Relaxed structures from a DFT study of P substituting for Si at the (131) twin boundary in C54 TiSi2

They can include metastable forms and reference structures, such as a clean host or a free molecule. Learned potentials proposed many of the starting structures, and made any amorphous part.

A slab (PSi95Ti48), relaxed in r2SCAN with the first 24 atoms held:
144
Lattice="6.2638 7.4844 0 -3.5063 7.4844 0 0 0 38.73" pbc="T T F"
Si 1.315 4.378 17.936
Si 2.694 11.862 17.936
Ti 0.093 6.913 18.009
Ti 4.978 6.913 18.009
Si -1.007 9.375 18.069
Si 3.877 9.375 18.069
Si -2.359 6.437 18.291
Si 2.526 6.437 18.291
Si 0.026 1.689 18.4
Si 1.405 9.173 18.4
Ti -1.11 4.064 18.481
Ti 0.269 11.548 18.481
Ti 1.395 2.971 20.236
Si 0.334 5.364 20.227
Ti 2.774 10.455 20.236
Si 1.713 12.848 20.227
Si -0.907 8.068 20.274
Si 3.978 8.069 20.274
Si 0.205 0.783 20.758
Ti -2.143 5.876 20.789
Ti 2.742 5.876 20.789
Si 1.584 8.267 20.758
Si -1.062 3.403 20.951
Si 0.317 10.887 20.951
Si 1.088 1.936 6.495
Ti -0.039 4.475 6.538
Si -1.272 6.988 6.533
Si 3.613 6.988 6.533
Si 2.467 9.42 6.495
Ti 1.34 11.96 6.538
Si 1.168 6.691 7.026
Si 2.547 14.175 7.026
Si 2.389 4.011 7.105
Ti 0.048 9.141 7.096
Ti 4.933 9.141 7.096
Si 3.768 11.495 7.105
Si -1.227 5.548 8.695
Si 3.658 5.548 8.695
Si -0.031 2.968 8.812
Ti -2.413 7.975 8.79
Ti 2.472 7.975 8.79
Si 1.348 10.452 8.812
Ti 1.211 5.13 9.306
Si -1.112 10.134 9.293
Si 3.773 10.134 9.293
Ti 2.59 12.614 9.306
Si 0.033 7.597 9.369
Si 4.918 7.597 9.369
Si -0.066 1.495 11.052
Ti -1.231 3.973 11.074
Si -2.407 6.454 11.095
Si 2.478 6.454 11.095
Si 1.313 8.979 11.052
Ti 0.148 11.457 11.074
Si 0.039 6.115 11.611
Si 4.924 6.115 11.611
Ti -1.125 8.591 11.649
Ti 3.76 8.591 11.649
Si 1.212 3.588 11.654
Si 2.59 11.073 11.654
Si 2.487 4.988 13.308
Si 3.866 12.472 13.308
Ti 1.312 7.462 13.361
Ti 6.197 7.462 13.361
Si 0.147 9.935 13.394
Si 5.032 9.935 13.394
Si 1.214 2.11 13.899
Ti 0.048 4.591 13.931
Si 2.593 9.594 13.899
Ti 1.427 12.076 13.931
Si -1.13 7.067 13.967
Si 3.755 7.067 13.966
Ti 2.489 3.461 15.626
Si 0.141 8.467 15.631
Si 5.026 8.467 15.631
Ti 3.868 10.945 15.626
Si 1.338 5.949 15.657
Si 2.716 13.433 15.657
Si 0.043 3.076 16.224
Si -1.096 5.591 16.16
Si 3.789 5.591 16.16
Si 1.421 10.56 16.224
Ti -2.294 8.087 16.256
Ti 2.59 8.087 16.256
Ti 0.246 6.985 22.455
Ti 5.131 6.984 22.454
Si -0.93 9.443 22.501
Si 3.954 9.444 22.5
Si 1.446 4.513 22.565
Si 2.824 11.998 22.564
Ti 0.142 2.383 23.059
Si -1.003 4.841 23.06
Si 3.881 4.842 23.062
Si -2.202 7.376 23.122
Si 2.683 7.375 23.121
Ti 1.52 9.869 23.061
Ti 2.594 3.528 24.826
Si 1.421 5.997 24.792
Si 0.266 8.535 24.848
Si 5.153 8.527 24.838
Ti 3.973 11.012 24.825
Si 2.799 13.478 24.791
Si -2.181 8.866 25.342
Si 2.708 8.865 25.335
Si 0.153 3.91 25.404
Ti -1.024 6.396 25.372
Ti 3.864 6.393 25.378
Si 1.533 11.398 25.415
Si -1.113 2.521 27.07
Si -2.297 5.05 27.12
Si 2.59 5.043 27.12
Ti -3.458 7.52 27.082
Ti 1.43 7.529 27.076
Si 0.262 10.007 27.075
Si 0.144 5.395 27.629
Ti 1.325 2.903 27.66
Si -1.02 7.922 27.695
Si 3.872 7.924 27.671
Ti 2.711 10.39 27.656
Si 1.519 12.873 27.658
Si 2.567 6.56 29.3
Ti -1.109 4.056 29.41
Si -2.304 6.528 29.366
Si 1.442 9.081 29.439
Si 0.066 1.576 29.452
Ti 0.266 11.584 29.496
Ti 0.142 6.922 29.93
Si -0.976 9.393 29.93
Si 3.903 9.386 29.917
Si 1.317 4.504 29.989
Ti 5.005 6.893 29.988
Si 2.739 11.951 30.033
Si 0.1 2.975 31.642
Ti 2.639 8.022 31.622
Si -1.168 5.63 31.662
Ti -2.277 8.059 31.66
Si 1.496 10.384 31.682
P 3.729 5.689 31.762
Ti 2.584 3.518 32.155
Si 1.258 5.931 32.168
Si 0.16 8.374 32.242
Si 5.044 8.465 32.231
Ti 3.913 10.916 32.214
Si 2.676 13.344 32.222

A slab (PSi95Ti48), relaxed in r2SCAN with the first 24 atoms held:
144
Lattice="6.2638 7.4844 0 -3.5063 7.4844 0 0 0 38.73" pbc="T T F"
Si 1.315 4.378 17.936
Si 2.694 11.862 17.936
Ti 0.093 6.913 18.009
Ti 4.978 6.913 18.009
Si -1.007 9.375 18.069
Si 3.877 9.375 18.069
Si -2.359 6.437 18.291
Si 2.526 6.437 18.291
Si 0.026 1.689 18.4
Si 1.405 9.173 18.4
Ti -1.11 4.064 18.481
Ti 0.269 11.548 18.481
Ti 1.395 2.971 20.236
Si 0.334 5.364 20.227
Ti 2.774 10.455 20.236
Si 1.713 12.848 20.227
Si -0.907 8.068 20.274
Si 3.978 8.069 20.274
Si 0.205 0.783 20.758
Ti -2.143 5.876 20.789
Ti 2.742 5.876 20.789
Si 1.584 8.267 20.758
Si -1.062 3.403 20.951
Si 0.317 10.887 20.951
Si 1.093 1.935 6.496
Ti -0.034 4.475 6.539
Si -1.267 6.989 6.534
Si 3.618 6.989 6.534
Si 2.472 9.419 6.496
Ti 1.345 11.96 6.539
Si 1.173 6.691 7.027
Si 2.552 14.175 7.027
Si 2.394 4.011 7.105
Ti 0.053 9.141 7.096
Ti 4.938 9.141 7.096
Si 3.773 11.495 7.106
Si -1.223 5.548 8.695
Si 3.662 5.548 8.695
Si -0.027 2.968 8.813
Ti -2.409 7.975 8.791
Ti 2.476 7.976 8.791
Si 1.352 10.452 8.813
Ti 1.216 5.13 9.307
Si -1.108 10.134 9.294
Si 3.777 10.134 9.294
Ti 2.594 12.614 9.306
Si 0.038 7.597 9.37
Si 4.923 7.597 9.37
Si -0.063 1.495 11.052
Ti -1.227 3.973 11.074
Si -2.404 6.454 11.096
Si 2.482 6.454 11.096
Si 1.316 8.979 11.052
Ti 0.152 11.457 11.074
Si 0.042 6.115 11.611
Si 4.927 6.115 11.611
Ti -1.122 8.591 11.65
Ti 3.763 8.591 11.649
Si 1.215 3.588 11.654
Si 2.594 11.073 11.654
Si 2.49 4.987 13.309
Si 3.869 12.472 13.309
Ti 1.314 7.462 13.362
Ti 6.199 7.462 13.362
Si 0.15 9.935 13.395
Si 5.035 9.935 13.395
Si 1.216 2.11 13.899
Ti 0.05 4.591 13.931
Si 2.595 9.594 13.899
Ti 1.429 12.075 13.931
Si -1.127 7.067 13.967
Si 3.758 7.067 13.967
Ti 2.49 3.461 15.626
Si 0.143 8.467 15.632
Si 5.027 8.467 15.632
Ti 3.869 10.945 15.626
Si 1.339 5.949 15.658
Si 2.718 13.433 15.658
Si 0.044 3.076 16.224
Si -1.095 5.59 16.16
Si 3.79 5.59 16.16
Si 1.423 10.56 16.224
Ti -2.293 8.087 16.256
Ti 2.592 8.087 16.256
Ti 0.247 6.984 22.454
Ti 5.132 6.984 22.455
Si -0.93 9.443 22.498
Si 3.954 9.443 22.498
Si 1.446 4.513 22.565
Si 2.826 11.995 22.562
Ti 0.141 2.384 23.061
Si -1.003 4.842 23.062
Si 3.884 4.841 23.059
Si -2.202 7.375 23.119
Si 2.683 7.377 23.122
Ti 1.521 9.867 23.062
Ti 2.595 3.528 24.82
Si 1.421 6 24.795
Si 0.264 8.526 24.839
Si 5.148 8.532 24.842
Ti 3.974 11.007 24.823
Si 2.801 13.481 24.791
Si -2.183 8.865 25.336
Si 2.703 8.861 25.342
Si 0.153 3.914 25.413
Ti -1.024 6.391 25.378
Ti 3.868 6.393 25.373
Si 1.536 11.402 25.4
Si 0.242 10.014 27.014
Si -1.122 2.519 27.069
Si -2.296 5.036 27.132
Si 2.594 5.051 27.119
Ti -3.454 7.521 27.079
Ti 1.432 7.544 27.107
Si 0.152 5.396 27.639
Si 1.532 12.87 27.645
Ti 1.328 2.913 27.661
Si -1.024 7.921 27.677
Si 3.883 7.91 27.681
Ti 2.677 10.364 27.692
Si 2.626 6.481 29.348
Si 0.08 1.583 29.43
Ti -1.11 4.078 29.435
Si -2.271 6.546 29.364
Ti 0.283 11.532 29.434
P 1.446 9.113 29.488
Ti 5.042 6.92 29.939
Ti 0.193 6.959 29.92
Si -0.99 9.398 29.911
Si 3.953 9.388 29.914
Si 1.34 4.488 30.044
Si 2.724 12.014 30.075
Si 0.07 2.952 31.631
Ti -2.276 8.098 31.644
Ti 2.585 8.096 31.571
Si -1.141 5.681 31.722
Si 3.724 5.662 31.731
Si 1.443 10.44 31.652
Ti 2.528 3.42 32.194
Si 1.296 5.946 32.205
Si 5.008 8.343 32.23
Ti 3.911 10.911 32.182
Si 2.671 13.419 32.216
Si 0.138 8.32 32.293

A slab (PSi95Ti48), relaxed in r2SCAN with the first 24 atoms held:
144
Lattice="6.2638 7.4844 0 -3.5063 7.4844 0 0 0 38.73" pbc="T T F"
Si 1.315 4.378 17.936
Si 2.694 11.862 17.936
Ti 0.093 6.913 18.009
Ti 4.978 6.913 18.009
Si -1.007 9.375 18.069
Si 3.877 9.375 18.069
Si -2.359 6.437 18.291
Si 2.526 6.437 18.291
Si 0.026 1.689 18.4
Si 1.405 9.173 18.4
Ti -1.11 4.064 18.481
Ti 0.269 11.548 18.481
Ti 1.395 2.971 20.236
Si 0.334 5.364 20.227
Ti 2.774 10.455 20.236
Si 1.713 12.848 20.227
Si -0.907 8.068 20.274
Si 3.978 8.069 20.274
Si 0.205 0.783 20.758
Ti -2.143 5.876 20.789
Ti 2.742 5.876 20.789
Si 1.584 8.267 20.758
Si -1.062 3.403 20.951
Si 0.317 10.887 20.951
Si 1.088 1.936 6.496
Ti -0.038 4.476 6.538
Si -1.272 6.989 6.534
Si 3.612 6.989 6.534
Si 2.467 9.42 6.496
Ti 1.341 11.96 6.539
Si 1.167 6.691 7.027
Si 2.546 14.175 7.027
Si 2.39 4.012 7.105
Ti 0.048 9.141 7.096
Ti 4.933 9.141 7.096
Si 3.769 11.496 7.105
Si -1.227 5.548 8.695
Si 3.658 5.548 8.695
Si -0.032 2.968 8.813
Ti -2.414 7.975 8.791
Ti 2.471 7.975 8.791
Si 1.347 10.452 8.813
Ti 1.211 5.13 9.307
Si -1.113 10.134 9.294
Si 3.772 10.134 9.293
Ti 2.59 12.614 9.306
Si 0.033 7.598 9.37
Si 4.918 7.598 9.37
Si -0.066 1.495 11.052
Ti -1.231 3.973 11.074
Si -2.407 6.454 11.096
Si 2.478 6.454 11.096
Si 1.312 8.979 11.052
Ti 0.148 11.457 11.074
Si 0.039 6.115 11.611
Si 4.923 6.114 11.611
Ti -1.126 8.591 11.65
Ti 3.759 8.591 11.649
Si 1.212 3.588 11.654
Si 2.591 11.072 11.654
Si 2.487 4.987 13.308
Si 3.866 12.472 13.308
Ti 1.311 7.462 13.362
Ti 6.196 7.462 13.361
Si 0.147 9.935 13.394
Si 5.032 9.935 13.394
Si 1.214 2.11 13.899
Ti 0.048 4.591 13.931
Si 2.592 9.594 13.899
Ti 1.427 12.076 13.931
Si -1.13 7.067 13.967
Si 3.755 7.067 13.967
Ti 2.489 3.461 15.626
Si 0.141 8.467 15.631
Si 5.026 8.467 15.631
Ti 3.868 10.945 15.626
Si 1.338 5.949 15.657
Si 2.716 13.433 15.658
Si 0.043 3.075 16.224
Si -1.096 5.59 16.16
Si 3.789 5.591 16.16
Si 1.422 10.56 16.224
Ti -2.294 8.087 16.256
Ti 2.59 8.087 16.256
Ti 0.245 6.984 22.454
Ti 5.131 6.984 22.456
Si -0.932 9.442 22.497
Si 3.954 9.444 22.499
Si 1.444 4.511 22.562
Si 2.824 11.997 22.565
Ti 0.141 2.384 23.062
Si -1.003 4.842 23.063
Si 3.882 4.841 23.06
Si -2.202 7.376 23.123
Si 2.682 7.375 23.119
Ti 1.519 9.869 23.059
Ti 2.591 3.527 24.824
Si 1.419 5.996 24.788
Si 0.265 8.531 24.84
Si 5.15 8.53 24.843
Ti 3.973 11.011 24.824
Si 2.8 13.48 24.793
Si -2.182 8.864 25.344
Si 2.703 8.866 25.334
Si 0.152 3.915 25.415
Ti -1.022 6.395 25.38
Ti 3.861 6.394 25.371
Si 1.53 11.396 25.407
Si -1.119 2.521 27.067
Si -2.294 5.048 27.131
Si 2.588 5.051 27.127
Ti -3.453 7.523 27.091
Ti 1.428 7.523 27.073
Si 0.26 9.998 27.065
Si 1.524 12.873 27.628
Ti 1.327 2.903 27.659
Si 0.143 5.397 27.651
Si -1.011 7.916 27.699
Si 3.864 7.922 27.683
Ti 2.7 10.39 27.659
Si 2.585 6.524 29.315
Si 0.059 1.585 29.444
Ti -1.122 4.052 29.424
Si -2.279 6.532 29.375
Si 1.427 9.076 29.446
Ti 0.255 11.545 29.407
Ti 5.027 6.913 29.921
Si -0.991 9.387 29.924
Si 3.885 9.377 29.925
Si 1.32 4.49 30.041
Ti 0.165 6.912 30.048
Si 2.71 11.969 30.017
Si 0.034 2.939 31.625
Ti 2.548 8.033 31.633
Si -1.197 5.583 31.696
Si 3.76 5.629 31.669
Ti -2.302 8.06 31.66
Si 1.437 10.496 31.677
Ti 2.48 3.491 32.178
Si 4.98 8.337 32.222
Si 0.079 8.574 32.205
Ti 3.889 10.895 32.215
Si 2.645 13.404 32.218
P 1.479 5.879 32.258
